Relaxed structures from a DFT study of a free-standing (112) film of 4 cation layers cut from tetragonal (P42/nmc) Hf0.5Zr0.5O2; indexed on a 3.6 × 3.6 × 5.2 Å cell, Hf and Zr in alternate planes, bare

They can include metastable forms, forms that only their symmetry keeps from distorting, and reference structures, such as a clean host or a free molecule. Many lattices were held, and may come from another functional. Learned potentials proposed many of the starting structures, and made any amorphous part.

A film (4 Hf, 16 O and 4 Zr atoms), relaxed in r2SCAN+rVV10:
24
Lattice="5.0625 0 0 0 7.2434 0 0 0 19.7" pbc="T T F"
O 4.149 2.238 7.017
O 4.129 5.803 7.023
O 1.756 2.228 7.065
O 1.749 5.81 7.083
Zr 3.015 0.413 7.39
Hf 3.016 4.008 7.415
Hf 0.441 2.218 8.565
Zr 0.426 5.82 8.564
O 4.415 0.417 8.803
O 4.388 4.001 8.859
O 1.801 0.425 8.985
O 1.777 3.995 8.987
O 0.785 2.183 10.714
O 0.809 5.858 10.712
O 3.26 5.851 10.841
O 3.233 2.191 10.896
Hf 2.144 0.39 11.134
Zr 2.159 4.031 11.134
Zr 4.632 2.195 12.31
Hf 4.632 5.843 12.284
O 0.828 0.38 12.634
O 0.836 4.042 12.615
O 3.497 0.371 12.683
O 3.518 4.048 12.676
